Relaxed point defects in Ag2HgSnSe4 (Pmn21)

Each is one defect in a periodic cell, named by the atoms that it adds and removes. Nearby atoms may have rearranged, and its site needn't be the most stable one. Unless it was free, the lattice is the bulk crystal's, which may come from another functional.

Sn in place of one Se atom (Ag12Hg6Se23Sn7, charge -2), relaxed in r2SCAN:
48
Lattice="0 7.5029 -7.1014 8.4637 0 -7.1014 -8.4637 -7.5029 -7.1014" pbc="T T T"
Se 1.973 1.596 -18.668
Ag -2.047 -1.312 -18.014
Se 4.201 2.261 -15.525
Se -2.054 -1.31 -15.395
Se 2.039 -1.274 -15.441
Se 0.028 -4.914 -15.26
Se 0.005 2.534 -15.136
Hg 4.394 4.601 -14.474
Hg -4.113 -2.668 -14.412
Sn 0.015 -2.504 -14.312
Ag 2.116 1.143 -14.315
Ag -2.042 1.109 -14.222
Se -8.315 -2.37 -11.881
Se -4.39 -2.732 -11.687
Se -1.747 0.388 -11.672
Se 2.34 1.358 -11.663
Se 4.254 4.959 -11.733
Se -2.139 -6.234 -11.589
Se 3.814 -2.515 -11.592
Sn 0.297 -1.552 -11.623
Se 6.363 1.215 -11.614
Se -0.155 4.964 -11.624
Sn -4.01 2.419 -11.157
Ag -6.243 -0.892 -10.958
Hg -0.149 2.389 -10.969
Hg -0.329 -4.169 -10.843
Sn 4.359 2.605 -10.803
Sn -4.256 -5.105 -10.731
Ag 2.075 6.088 -10.699
Ag -2.246 -2.001 -10.386
Ag 2.399 -0.816 -10.091
Se -4.172 -5.128 -8.152
Se 4.236 2.327 -8.242
Se -0.031 2.588 -8.173
Se 6.407 -1.219 -8.115
Se 2.115 6.277 -8.074
Se -2.062 -1.274 -7.89
Se 2.112 -1.286 -7.604
Sn 0.029 4.99 -7.338
Hg -4.402 -2.576 -7.141
Sn -0.031 -2.633 -7.1
Ag 6.413 1.327 -7.102
Ag -2.181 1.363 -7.139
Ag 2.023 1.388 -7.1
Ag -6.364 -6.158 -7.043
Se 2.14 1.153 -4.481
Ag -2.445 -1.374 -3.68
Hg 0.024 2.711 -3.718

Sn in place of one Se atom (Ag12Hg6Se23Sn7, charge -1, atomic moments summing to 0.6 μB), relaxed in r2SCAN:
48
Lattice="0 7.5029 -7.1014 8.4637 0 -7.1014 -8.4637 -7.5029 -7.1014" pbc="T T T"
Se 2.013 1.54 -18.641
Ag -2.139 -1.308 -18.065
Se 4.235 2.316 -15.47
Se 2.053 -1.279 -15.41
Se -2.045 -1.249 -15.428
Se 0.025 -4.87 -15.224
Se -0.03 2.544 -15.115
Hg -4.089 -2.668 -14.55
Hg 4.393 4.709 -14.472
Ag 2.101 1.166 -14.424
Sn -0.01 -2.453 -14.311
Ag -2.092 1.134 -14.19
Se -8.36 -2.365 -11.861
Se -4.354 -2.745 -11.763
Se 2.323 1.239 -11.743
Se 4.193 4.887 -11.729
Se -2.115 -6.218 -11.578
Se 4.044 -2.562 -11.626
Sn -0.017 -1.625 -11.57
Se -1.874 0.575 -11.6
Se 6.384 1.208 -11.615
Se -0.048 4.971 -11.641
Ag -6.238 -0.991 -10.957
Sn -4.05 2.389 -11.033
Hg -0.038 2.411 -10.944
Sn -4.248 -5.098 -10.752
Hg -0.2 -4.267 -10.772
Sn 4.334 2.52 -10.818
Ag 2.119 6.155 -10.647
Ag 2.338 -1.02 -10.364
Ag -2.526 -1.861 -10.225
Se 4.225 2.304 -8.253
Se -4.209 -5.153 -8.169
Se 0.021 2.585 -8.174
Se 6.446 -1.193 -8.086
Se 2.125 6.294 -8.034
Se 2.113 -1.272 -7.797
Se -2.039 -1.232 -7.811
Sn 0.051 4.979 -7.315
Hg -4.389 -2.638 -7.201
Sn 0.018 -2.605 -7.109
Ag 2.045 1.33 -7.08
Ag -2.125 1.42 -7.124
Ag 6.413 1.36 -7.085
Ag -6.403 -6.167 -7.027
Se 2.132 1.168 -4.469
Hg 0.017 2.725 -3.68
Ag -2.273 -1.357 -3.624

Sn in place of one Ag atom (Ag11Hg6Se24Sn7, charge +3), loosely relaxed in r2SCAN:
48
Lattice="0 7.5029 -7.1014 8.4637 0 -7.1014 -8.4637 -7.5029 -7.1014" pbc="T T T"
Se 0.013 -2.32 -18.865
Se 2.149 1.305 -18.81
Ag -2.195 -1.384 -17.788
Se 4.222 2.282 -15.377
Se 0.032 -4.978 -15.21
Se -1.992 -1.275 -15.192
Se 2.097 -1.231 -15.238
Se -0.014 2.585 -15.214
Hg 4.173 4.753 -14.395
Sn 0.088 -2.495 -14.307
Hg -3.917 -2.814 -14.236
Ag -2.003 1.229 -14.177
Ag 2.06 1.28 -14.238
Se 0.117 -2.311 -11.763
Se 4.176 4.915 -11.676
Se -2.223 -6.341 -11.564
Se -4.221 -2.624 -11.596
Se 4.183 -2.597 -11.623
Se -2.107 1.133 -11.585
Se 6.238 1.145 -11.621
Se 2.189 1.236 -11.627
Hg 0.028 2.661 -10.9
Sn -4.314 -5.044 -10.833
Hg -0.348 -4.657 -10.757
Ag -6.283 -1.223 -10.758
Sn -4.1 2.518 -10.821
Sn 4.227 2.544 -10.794
Ag -2.086 -1.38 -10.652
Ag 2.138 6.232 -10.665
Ag 2.207 -1.183 -10.585
Se 4.175 2.346 -8.212
Se -4.194 -5.153 -8.145
Se -2.01 -1.169 -8.064
Se 0.04 2.711 -8.139
Se 2.059 -1.237 -8.004
Se 6.301 -1.189 -8.048
Se 2.11 6.33 -8.002
Sn -6.347 -6.218 -7.21
Sn 0.002 -2.521 -7.201
Hg -4.153 -2.405 -7.163
Ag 1.984 1.265 -7.154
Sn -0.112 5.068 -7.228
Ag 6.319 1.297 -7.1
Ag -2.021 1.403 -7.134
Se -0.013 -2.358 -4.642
Se 2.107 1.193 -4.511
Hg -0.124 2.632 -4.152
Ag -2.168 -1.365 -3.541

Sn in place of one Ag atom (Ag11Hg6Se24Sn7, charge +1), relaxed in r2SCAN:
48
Lattice="0 7.5029 -7.1014 8.4637 0 -7.1014 -8.4637 -7.5029 -7.1014" pbc="T T T"
Se 2.18 1.359 -18.572
Ag -2.02 -1.332 -17.745
Se -0.112 -4.662 -15.346
Se 4.214 2.423 -15.256
Se 2.062 -1.143 -15.212
Se -0.14 2.579 -15.194
Se -2.129 -1.139 -15.141
Hg -4.032 -2.904 -14.418
Sn -0.018 -2.338 -14.332
Ag 1.991 1.37 -14.307
Hg 4.321 4.9 -14.334
Ag -2.267 1.35 -14.131
Se -8.349 -2.32 -11.842
Se 0.055 -2.273 -11.769
Se -4.217 -2.644 -11.712
Se 2.202 1.265 -11.67
Se -2.158 -6.299 -11.555
Se 4.178 -2.553 -11.587
Se 6.322 1.144 -11.579
Se 4.35 4.883 -11.626
Se -2.169 1.194 -11.542
Ag 2.201 6.17 -10.872
Sn -4.258 -5.009 -10.806
Hg -0.131 -4.703 -10.782
Sn 4.271 2.486 -10.786
Hg 0.023 2.641 -10.829
Ag -2.167 -1.359 -10.673
Ag -6.2 -1.21 -10.743
Sn -4.156 2.575 -10.702
Ag 2.154 -1.141 -10.592
Se 2.186 5.876 -8.256
Se -4.351 -5.031 -8.193
Se 4.282 2.146 -8.228
Se -2.075 -1.219 -8.073
Se -0.063 2.481 -8.112
Se 2.062 -1.269 -7.995
Se 6.485 -1.19 -8.036
Sn 0.025 4.884 -7.303
Sn -6.588 -6.391 -7.219
Hg -4.253 -2.467 -7.158
Sn -0.027 -2.532 -7.228
Ag -2.168 1.268 -7.077
Ag 2.033 1.274 -7.146
Ag 6.536 1.317 -7.062
Se -0.014 -2.394 -4.672
Se 2.158 1.206 -4.504
Hg -0.058 2.69 -3.968
Ag -2.142 -1.369 -3.528

Sn in place of one Ag atom (Ag11Hg6Se24Sn7, charge +2, atomic moments summing to 0.7 μB), relaxed in r2SCAN:
48
Lattice="0 7.5029 -7.1014 8.4637 0 -7.1014 -8.4637 -7.5029 -7.1014" pbc="T T T"
Se 0.062 -2.346 -18.891
Se 2.152 1.317 -18.642
Ag -2.096 -1.361 -17.761
Se -0.052 -4.838 -15.287
Se 4.224 2.355 -15.309
Se -2.062 -1.206 -15.162
Se 2.066 -1.2 -15.215
Se -0.06 2.58 -15.197
Hg -4.035 -2.813 -14.356
Hg 4.23 4.837 -14.364
Sn 0.021 -2.437 -14.318
Ag 2.036 1.316 -14.269
Ag -2.125 1.296 -14.152
Se 0.087 -2.303 -11.765
Se -4.225 -2.623 -11.675
Se -2.173 -6.325 -11.577
Se 4.189 -2.585 -11.612
Se 6.281 1.143 -11.597
Se -2.142 1.158 -11.562
Se 2.194 1.247 -11.648
Se 4.27 4.901 -11.65
Hg 0.022 2.65 -10.872
Sn -4.262 -5.018 -10.849
Hg -0.223 -4.695 -10.765
Sn -4.134 2.539 -10.756
Sn 4.248 2.515 -10.797
Ag -2.127 -1.382 -10.671
Ag -6.249 -1.229 -10.737
Ag 2.177 6.173 -10.738
Ag 2.19 -1.172 -10.603
Se -4.206 -5.05 -8.212
Se 4.196 2.278 -8.226
Se -2.043 -1.191 -8.074
Se -0.011 2.602 -8.13
Se 2.109 6.149 -8.1
Se 2.052 -1.248 -8.012
Se 6.374 -1.186 -8.04
Sn -0.068 4.977 -7.251
Sn -6.4 -6.252 -7.208
Sn -0.014 -2.525 -7.217
Hg -4.203 -2.444 -7.174
Ag -2.086 1.327 -7.109
Ag 1.996 1.259 -7.136
Ag 6.387 1.324 -7.093
Se -0.009 -2.373 -4.659
Se 2.156 1.183 -4.499
Hg -0.068 2.63 -4.037
Ag -2.152 -1.364 -3.536

Sn in place of one Hg atom (Ag12Hg5Se24Sn7, charge +2), relaxed in r2SCAN:
48
Lattice="0 7.5029 -7.1014 8.4637 0 -7.1014 -8.4637 -7.5029 -7.1014" pbc="T T T"
Se 0.024 -2.36 -18.884
Se 2.091 1.26 -18.668
Ag -2.137 -1.365 -17.75
Se -0.003 -4.937 -15.284
Se 4.204 2.364 -15.309
Se 0.013 2.623 -15.273
Se -2.07 -1.227 -15.128
Se 2.066 -1.241 -15.128
Hg -4.269 -2.699 -14.449
Sn -0.003 -2.564 -14.446
Hg 4.284 4.851 -14.348
Ag -2.094 1.308 -14.239
Ag 2.065 1.282 -14.21
Se 0.032 -2.498 -11.761
Se -4.203 -2.561 -11.688
Se 4.225 -2.594 -11.684
Se -2.079 -6.241 -11.554
Se -2.18 1.208 -11.628
Se 2.166 1.224 -11.611
Se 6.295 1.168 -11.601
Se 4.213 4.906 -11.638
Sn -4.276 -4.909 -10.751
Sn 0.002 -4.874 -10.779
Sn 4.251 2.506 -10.783
Sn -4.175 2.566 -10.75
Hg 0.009 2.656 -10.811
Ag -2.109 -1.311 -10.672
Ag 2.191 -1.275 -10.661
Ag 2.129 6.202 -10.666
Ag -6.291 -1.329 -10.646
Se -4.255 -5.152 -8.199
Se 4.224 2.321 -8.213
Se -2.073 -1.174 -8.071
Se 2.096 -1.213 -8.055
Se -0.006 2.602 -8.112
Se 6.397 -1.191 -8.037
Se 2.064 6.293 -8.049
Hg -4.179 -2.665 -7.307
Sn -0.002 4.998 -7.252
Sn 0.008 -2.404 -7.245
Ag -6.455 -6.213 -7.125
Ag 2.039 1.305 -7.122
Ag 6.409 1.33 -7.106
Ag -2.098 1.361 -7.097
Se -0.007 -2.384 -4.692
Se 2.23 1.209 -4.51
Hg -0.025 2.641 -3.863
Ag -2.149 -1.335 -3.541

Hg in place of one Ag atom (Ag23Hg13Se48Sn12, charge +1), relaxed in r2SCAN:
96
Lattice="8.4637 7.5029 -7.1014 -8.4637 7.5029 -7.1014 0 15.0058 7.1014" pbc="T T T"
Se -0.004 12.636 -11.784
Hg -0.16 17.713 -10.757
Ag -2.173 13.675 -10.676
Ag 2.155 13.694 -10.684
Se -4.176 9.936 -8.23
Se 4.213 9.903 -8.229
Se -0.022 10.132 -8.122
Se -2.049 13.827 -8.064
Se 2.075 13.814 -8.072
Se 0.008 17.619 -8.092
Se -2.059 21.312 -8.057
Se 0.004 25.155 -8.115
Se 2.083 21.3 -8.034
Hg -6.4 8.833 -7.161
Hg -4.208 12.441 -7.222
Hg 4.22 12.362 -7.231
Sn 0.012 12.525 -7.25
Sn 0.005 20.025 -7.239
Sn -0.013 27.545 -7.241
Ag -2.039 8.783 -7.091
Ag 2.044 8.819 -7.135
Ag 6.334 8.8 -7.113
Ag -2.078 16.336 -7.103
Ag 2.066 16.304 -7.083
Ag -2.042 23.81 -7.119
Ag 2.048 23.804 -7.128
Se 0.004 5.127 -4.683
Se -8.419 12.638 -4.668
Se 0.007 12.626 -4.69
Se 0.016 20.116 -4.68
Se 4.221 4.879 -4.571
Se -4.218 19.895 -4.562
Se 4.227 19.883 -4.558
Se -4.226 4.897 -4.545
Se -6.336 8.74 -4.486
Se -2.145 8.7 -4.487
Se 2.161 8.702 -4.518
Se 6.27 8.685 -4.505
Se -4.231 12.398 -4.54
Se 4.241 12.397 -4.543
Se -6.3 16.22 -4.507
Se -2.165 16.205 -4.496
Se 2.162 16.201 -4.486
Se 6.291 16.197 -4.516
Se -2.168 23.716 -4.497
Se 2.162 23.712 -4.511
Sn -4.211 9.993 -3.706
Sn 4.213 9.997 -3.686
Hg 0.04 10.175 -3.69
Sn -4.229 17.502 -3.695
Sn 4.233 17.49 -3.685
Hg -0.001 17.653 -3.701
Sn -4.248 24.993 -3.717
Sn 4.223 25.003 -3.687
Hg 0.019 25.167 -3.719
Ag -2.154 6.189 -3.559
Ag 2.165 6.2 -3.584
Ag -2.143 13.699 -3.577
Ag 2.154 13.694 -3.567
Ag 6.324 13.696 -3.572
Ag -2.142 21.198 -3.608
Ag 2.163 21.205 -3.58
Ag -6.28 13.743 -3.54
Se -4.262 9.868 -1.151
Se -0.062 2.63 -1.059
Se 4.226 9.885 -1.127
Se -4.265 17.389 -1.133
Se 4.249 17.377 -1.124
Se 2.07 6.306 -0.96
Se -0.021 10.115 -1.001
Se -2.068 13.797 -0.96
Se 2.069 13.794 -0.955
Se -0.015 17.62 -0.995
Se -6.352 21.259 -0.961
Se -2.031 21.323 -0.987
Se 2.076 21.319 -0.962
Se 6.387 21.318 -0.963
Se -2.056 6.287 -0.943
Hg -4.213 12.327 -0.152
Hg 4.238 12.354 -0.162
Hg 4.215 19.846 -0.185
Sn 0.013 5.021 -0.125
Sn 0 12.515 -0.142
Ag 2.075 16.303 -0.056
Hg -4.068 19.81 -0.112
Sn 0.022 20.021 -0.148
Ag -2.106 8.813 -0.03
Ag 2.061 8.827 -0.018
Ag -2.106 16.303 -0.038
Se 0 12.615 2.419
Se -2.193 16.182 2.588
Se 2.162 16.179 2.582
Hg -0.018 17.627 3.23
Hg -0.019 10.143 3.381
Ag -2.158 13.668 3.519
Ag 2.165 13.669 3.501

Ag in place of one Hg atom (Ag25Hg11Se48Sn12, charge -1), relaxed in r2SCAN:
96
Lattice="8.4637 7.5029 -7.1014 -8.4637 7.5029 -7.1014 0 15.0058 7.1014" pbc="T T T"
Se 0.014 12.628 -11.779
Ag -0.016 17.621 -10.849
Ag -2.162 13.721 -10.683
Ag 2.176 13.754 -10.68
Se -4.248 9.885 -8.232
Se 4.231 9.886 -8.23
Se -0.009 17.63 -8.177
Se -0.004 10.125 -8.115
Se -2.062 13.812 -8.052
Se -2.045 21.305 -8.059
Se 2.063 21.297 -8.055
Se -0.003 25.122 -8.114
Se 2.079 13.802 -8.049
Hg -4.226 12.36 -7.247
Hg 4.256 12.36 -7.243
Sn 0.007 12.523 -7.245
Sn 0.007 19.971 -7.247
Sn 0.007 27.515 -7.241
Ag -6.401 8.811 -7.091
Ag -2.085 8.835 -7.116
Ag 2.065 8.815 -7.122
Ag 6.385 8.831 -7.087
Ag 2.018 16.34 -7.14
Ag -2.046 16.356 -7.127
Ag -2.079 23.812 -7.124
Ag 2.066 23.803 -7.128
Se 0.01 5.11 -4.688
Se -8.435 12.57 -4.682
Se 0.015 12.628 -4.681
Se 0.011 20.142 -4.677
Se -4.237 4.88 -4.558
Se 4.243 4.876 -4.563
Se -4.228 19.894 -4.577
Se 4.243 19.891 -4.576
Se -6.307 8.722 -4.494
Se -2.15 8.698 -4.503
Se 2.151 8.709 -4.506
Se 6.303 8.704 -4.492
Se -4.216 12.377 -4.545
Se 4.232 12.379 -4.541
Se -6.29 16.198 -4.498
Se -2.166 16.203 -4.502
Se 2.171 16.212 -4.512
Se 6.297 16.178 -4.486
Se -2.166 23.701 -4.504
Se 2.168 23.709 -4.506
Sn -4.247 9.965 -3.705
Sn 4.251 9.964 -3.705
Hg -0.006 10.153 -3.727
Sn -4.229 17.504 -3.698
Sn 4.239 17.5 -3.7
Hg -0.001 17.671 -3.747
Sn -4.236 24.993 -3.692
Sn 4.239 24.995 -3.691
Hg -0.005 25.166 -3.725
Ag -2.156 6.179 -3.583
Ag 2.171 6.2 -3.592
Ag 6.364 13.628 -3.581
Ag -6.32 13.677 -3.581
Ag -2.149 13.684 -3.568
Ag 2.169 13.71 -3.57
Ag -2.158 21.185 -3.567
Ag 2.177 21.202 -3.573
Se -4.234 9.861 -1.134
Se 4.214 9.862 -1.135
Se -4.238 17.386 -1.133
Se 4.227 17.384 -1.134
Se -0.002 2.633 -0.99
Se -2.061 6.304 -0.97
Se 2.077 6.293 -0.977
Se -0.009 10.115 -1.006
Se -0.005 17.616 -1.022
Se -6.394 21.303 -0.957
Se 2.075 21.3 -0.951
Se 6.41 21.313 -0.954
Se -2.062 13.798 -0.948
Se 2.078 13.791 -0.947
Se -2.059 21.311 -0.948
Hg -4.246 12.332 -0.204
Hg 4.279 12.332 -0.207
Hg -4.225 19.853 -0.165
Hg 4.255 19.851 -0.17
Sn 0.007 5.038 -0.105
Sn 0.007 12.508 -0.14
Sn 0.006 20.007 -0.147
Ag -2.081 8.806 -0.001
Ag 2.055 8.789 -0.019
Ag -2.079 16.316 -0.02
Ag 2.064 16.307 -0.028
Se 0.012 12.616 2.424
Se -2.157 16.203 2.597
Se 2.158 16.21 2.591
Hg -0.005 10.137 3.364
Hg -0.003 17.668 3.436
Ag -2.151 13.687 3.531
Ag 2.17 13.706 3.525

One Se vacancy (Ag12Hg6Se23Sn6, charge +2), loosely relaxed in r2SCAN+rVV10:
47
Lattice="0 7.4504 -7.073 8.3856 0 -7.073 -8.3856 -7.4504 -7.073" pbc="T T T"
Se -0.152 -2.344 -18.835
Ag -2.236 -1.371 -17.531
Se 4.188 2.402 -15.279
Se -0.002 2.665 -15.273
Se 2.121 -1.236 -15.247
Se -0.222 -4.822 -15.136
Se -2.037 -1.099 -14.989
Hg -3.978 -2.808 -14.415
Ag 1.97 1.251 -14.37
Sn 0.05 -2.43 -14.342
Ag -2.011 1.449 -14.108
Hg 4.325 4.805 -14.146
Se 3.772 -2.766 -11.782
Se 0.244 -2.133 -11.78
Se 2.272 1.184 -11.76
Se -4.045 -2.654 -11.672
Se -1.947 1.2 -11.55
Se -2.123 -6.323 -11.517
Se 6.259 0.993 -11.478
Se 4.094 4.861 -11.507
Hg 0.315 2.707 -10.904
Hg -0.626 -4.327 -10.79
Sn 4.269 2.444 -10.758
Sn -4.205 -5.019 -10.74
Ag -6.274 -1.971 -10.627
Ag -2.007 -1.329 -10.624
Sn -3.243 3.057 -10.451
Ag 2.045 6.219 -10.459
Ag 2.29 -1.053 -10.377
Se -4.206 -5.133 -8.164
Se 4.032 2.224 -8.214
Se -0.095 2.558 -8.182
Se 6.351 -1.2 -8.103
Se -1.971 -1.112 -8.041
Se 2.149 -1.183 -7.851
Se 2.139 6.13 -7.872
Ag -6.522 -6.237 -7.843
Hg -4.018 -2.613 -7.388
Sn 0.051 -2.448 -7.188
Sn -0.002 4.91 -7.249
Ag 1.838 1.316 -7.006
Ag 6.146 1.261 -7.025
Ag -2.135 1.368 -6.959
Se -0.084 -2.265 -4.625
Se 2.091 1.202 -4.442
Hg -0.102 2.657 -3.727
Ag -2.5 -1.612 -3.58

One Se vacancy (Ag12Hg6Se23Sn6, charge -2), loosely relaxed in r2SCAN+rVV10:
47
Lattice="0 7.4504 -7.073 8.3856 0 -7.073 -8.3856 -7.4504 -7.073" pbc="T T T"
Hg 0.891 1.282 -18.89
Se -0.138 -2.158 -18.774
Ag -2.411 -1.129 -17.615
Se 0.071 2.743 -15.53
Se 4.174 2.301 -15.267
Se -0.215 -4.726 -15.183
Se -2.039 -1.059 -15.009
Se 2.07 -1.108 -15.023
Hg 4.151 4.783 -14.542
Hg -4.041 -2.624 -14.175
Sn 0.007 -2.382 -14.153
Ag 1.888 1.516 -14.127
Ag -1.742 1.551 -14.137
Se 0.017 -2.846 -11.694
Se 4.192 4.812 -11.712
Se -2.043 1.243 -11.573
Se -4.117 -2.486 -11.478
Se 2.103 1.195 -11.538
Se 6.24 1.173 -11.517
Se -2.15 -6.122 -11.415
Se 4.165 -2.755 -11.428
Sn -4.5 2.073 -10.861
Hg -0.053 2.749 -10.811
Ag 1.962 -1.38 -10.749
Ag -1.774 -1.217 -10.686
Sn 4.165 2.471 -10.747
Sn -4.209 -4.916 -10.634
Ag 2.285 6.221 -10.587
Ag -6.329 -1.554 -10.486
Se 4.099 2.406 -8.162
Se -4.179 -5.059 -8.055
Se 2.042 -1.112 -8.081
Se -2.048 -1.19 -8.04
Se 6.328 -1.112 -8.036
Se -0.034 2.669 -8.044
Se 2.103 6.253 -7.973
Ag -6.495 -6.095 -7.466
Sn 0.028 -2.499 -7.268
Sn -0.017 5.05 -7.191
Ag -2.084 1.293 -7.067
Hg -4.159 -2.571 -6.967
Ag 1.962 1.31 -6.992
Ag 6.182 1.332 -6.926
Se 0.11 -2.246 -4.691
Se 2.053 1.317 -4.378
Hg -0.114 2.811 -3.717
Ag -2.127 -1.385 -3.584

One Se vacancy (Ag12Hg6Se23Sn6, charge +1, atomic moments summing to 0.7 μB), relaxed in r2SCAN+rVV10:
47
Lattice="0 7.4504 -7.073 8.3856 0 -7.073 -8.3856 -7.4504 -7.073" pbc="T T T"
Se -0.144 -2.31 -18.855
Ag -2.246 -1.38 -17.539
Se 2.102 -1.259 -15.264
Se 4.061 2.305 -15.304
Se -0.013 2.686 -15.273
Se -0.25 -4.837 -15.123
Se -2.047 -1.097 -14.992
Hg -3.995 -2.79 -14.404
Sn 0.041 -2.44 -14.336
Ag 1.88 1.188 -14.318
Hg 4.291 4.667 -14.185
Ag -2.019 1.474 -14.114
Se 0.285 -2.157 -11.782
Se 3.794 -2.893 -11.746
Se -4.028 -2.651 -11.663
Se 2.338 1.125 -11.732
Se -1.997 1.148 -11.575
Se -2.138 -6.318 -11.506
Se 6.293 1.095 -11.524
Se 4.078 4.88 -11.531
Hg 0.282 2.566 -11.043
Hg -0.61 -4.335 -10.798
Sn 4.282 2.475 -10.756
Sn -4.211 -4.998 -10.713
Ag -6.277 -1.934 -10.661
Ag -1.965 -1.344 -10.634
Ag 2.007 6.183 -10.465
Ag 2.416 -1.131 -10.377
Sn -2.952 3.167 -10.266
Se -4.204 -5.065 -8.159
Se 4.01 2.246 -8.214
Se -0.069 2.578 -8.208
Se 6.294 -1.205 -8.09
Se -1.973 -1.089 -8.048
Se 2.12 6.155 -7.867
Ag -6.502 -6.208 -7.845
Se 2.161 -1.184 -7.846
Sn -0.039 4.928 -7.283
Hg -4.009 -2.541 -7.228
Sn 0.043 -2.421 -7.187
Ag 6.106 1.234 -7.02
Ag 1.818 1.309 -6.998
Ag -2.169 1.426 -7.028
Se -0.097 -2.329 -4.624
Se 2.099 1.207 -4.422
Ag -2.511 -1.452 -3.652
Hg -0.066 2.701 -3.712

One Se vacancy (Ag12Hg6Se23Sn6, charge -1, atomic moments summing to 0.7 μB), relaxed in r2SCAN+rVV10:
47
Lattice="0 7.4504 -7.073 8.3856 0 -7.073 -8.3856 -7.4504 -7.073" pbc="T T T"
Se -0.078 -2.185 -18.784
Ag -2.335 -1.268 -17.625
Se 0.031 2.694 -15.469
Se 4.164 2.324 -15.292
Se -0.225 -4.732 -15.169
Se -2.042 -1.065 -15.037
Se 2.067 -1.126 -15.036
Hg 4.149 4.802 -14.46
Hg -4.049 -2.631 -14.26
Sn -0.004 -2.376 -14.163
Ag -1.864 1.537 -14.126
Ag 1.915 1.492 -14.136
Hg 1.064 -5.664 -11.716
Se -0.046 -2.723 -11.678
Se 4.124 4.83 -11.676
Se 4.155 -2.605 -11.56
Se -2.166 1.274 -11.565
Se -4.088 -2.584 -11.545
Se 2.083 1.185 -11.543
Se 6.235 1.203 -11.526
Se -1.986 -6.23 -11.421
Sn -4.458 2.347 -10.843
Hg -0.051 2.725 -10.808
Sn -4.074 -4.997 -10.699
Ag 1.959 -1.374 -10.702
Sn 4.142 2.477 -10.741
Ag -1.925 -1.207 -10.641
Ag 2.202 6.241 -10.549
Ag -6.261 -1.804 -10.418
Se 4.108 2.371 -8.165
Se -4.206 -5.136 -8.113
Se 2.031 -1.141 -8.062
Se -0.032 2.638 -8.064
Se -2.031 -1.183 -8.018
Se 6.319 -1.139 -8.027
Se 2.091 6.257 -7.935
Ag -6.551 -6.097 -7.388
Hg -4.143 -2.634 -7.166
Sn 0.028 -2.529 -7.246
Sn -0.023 5.017 -7.195
Ag -2.088 1.309 -7.063
Ag 1.965 1.31 -7.005
Ag 6.162 1.305 -6.906
Se 0.058 -2.27 -4.669
Se 2.141 1.287 -4.409
Hg -0.055 2.774 -3.726
Ag -2.146 -1.328 -3.562

One Ag vacancy (Ag11Hg6Se24Sn6, charge -1), relaxed in r2SCAN+rVV10:
47
Lattice="0 7.4504 -7.073 8.3856 0 -7.073 -8.3856 -7.4504 -7.073" pbc="T T T"
Se 0.046 -2.364 -18.784
Ag -2.127 -1.35 -17.688
Se 4.144 2.321 -15.26
Se -0.057 2.574 -15.198
Se -2.074 -1.187 -15.085
Se 2.059 -1.2 -15.096
Se 0.318 -4.916 -15.037
Hg -4.254 -2.655 -14.398
Hg 4.249 4.805 -14.364
Sn -0.006 -2.508 -14.315
Ag -2.225 1.425 -14.203
Ag 1.958 1.286 -14.132
Se -6.167 1.248 -11.83
Se -0.018 -2.326 -11.745
Se -2.118 -6.272 -11.572
Se -4.245 -2.626 -11.632
Se -2.132 1.181 -11.579
Se 4.155 4.855 -11.625
Se 2.155 1.2 -11.532
Se 6.299 1.191 -11.527
Hg 0.11 -4.848 -10.906
Hg -0.033 2.687 -10.851
Sn -4.214 2.466 -10.764
Sn -4.172 -4.99 -10.709
Ag 2.173 -1.328 -10.651
Sn 4.225 2.479 -10.745
Ag -2.193 -1.341 -10.613
Ag -6.212 -1.111 -10.648
Ag 2.18 6.203 -10.478
Se -4.484 -5.268 -8.18
Se 4.233 2.284 -8.181
Se -0.002 2.572 -8.114
Se -2.103 -1.218 -8.005
Se 2.044 -1.229 -8.047
Se 6.367 -1.164 -7.981
Se 2.037 6.36 -7.904
Hg -4.196 -2.809 -7.351
Sn -0.017 -2.503 -7.232
Sn 0.042 4.948 -7.206
Ag -2.074 1.334 -7.058
Ag 2.03 1.283 -7.08
Ag 6.502 1.459 -7.114
Se 0.056 -2.295 -4.668
Se -4.161 -2.61 -4.593
Se 2.151 1.195 -4.5
Ag -2.137 -1.342 -3.505
Hg 0.023 2.673 -3.544

One Hg vacancy (Ag12Hg5Se24Sn6, charge -2), relaxed in r2SCAN+rVV10:
47
Lattice="0 7.4504 -7.073 8.3856 0 -7.073 -8.3856 -7.4504 -7.073" pbc="T T T"
Se 0.021 -2.294 -18.794
Se 1.97 1.364 -18.503
Ag -2.183 -1.202 -17.728
Se 0.02 2.693 -15.457
Se 4.141 2.281 -15.277
Se -0.003 -4.838 -15.138
Se -2.015 -1.161 -15.095
Se 2.039 -1.193 -15.094
Hg 4.197 4.77 -14.438
Hg -4.102 -2.619 -14.269
Sn 0.011 -2.468 -14.15
Ag 1.827 1.355 -14.174
Ag -1.881 1.453 -14.197
Se -0.003 -2.788 -11.673
Se 4.21 4.823 -11.67
Se -4.2 -2.605 -11.56
Se 4.184 -2.603 -11.626
Se -2.132 1.148 -11.59
Se 2.142 1.158 -11.568
Se -2.004 -6.165 -11.465
Se 6.269 1.184 -11.535
Hg -0.042 2.653 -10.876
Sn -4.117 -5.032 -10.755
Sn -4.245 2.429 -10.797
Sn 4.191 2.464 -10.75
Ag -1.957 -1.4 -10.671
Ag 1.955 -1.389 -10.715
Ag -6.184 -1.119 -10.675
Ag 2.228 6.176 -10.595
Se -4.217 -5.181 -8.17
Se 4.175 2.346 -8.182
Se 2.045 -1.199 -8.065
Se -0.005 2.605 -8.11
Se -2.046 -1.187 -8.041
Se 6.342 -1.162 -8.006
Se 2.072 6.26 -7.992
Hg -4.192 -2.678 -7.301
Sn 0.001 -2.543 -7.246
Sn 0.011 4.975 -7.201
Ag -2.071 1.332 -7.071
Ag 2.008 1.277 -7.067
Ag 6.302 1.373 -6.956
Ag -6.376 -6.131 -6.921
Se 0.054 -2.316 -4.666
Se 2.121 1.219 -4.466
Hg -0.002 2.717 -3.656
Ag -2.14 -1.357 -3.534
